Relaxed crystal structures

(NO)2(S2O7) (C2/c), relaxed in r2SCAN+rVV10:
{"group": "C2/c", "cell": {"a": 11.967, "b": 7.526, "c": 7.184, "beta": 93.63}, "sites": [["S", "8f", 0.0971, 0.1902, 0.3789], ["O", "4e", 0, 0.0866, 0.25], ["O", "8f", 0.0452, 0.2473, 0.5457], ["O", "8f", 0.181, 0.0547, 0.4076], ["O", "8f", 0.1306, 0.3401, 0.2634], ["N", "8f", 0.3785, 0.0917, 0.0749], ["O", "8f", 0.3308, 0.1873, 0.1498]]}

SO3 (R-3c), relaxed in r2SCAN+rVV10:
{"group": "R-3c", "cell": {"a": 4.321, "c": 11.33}, "sites": [["S", "6b", 0, 0, 0], ["O", "18e", 0.6359, 0, 0.25]]}
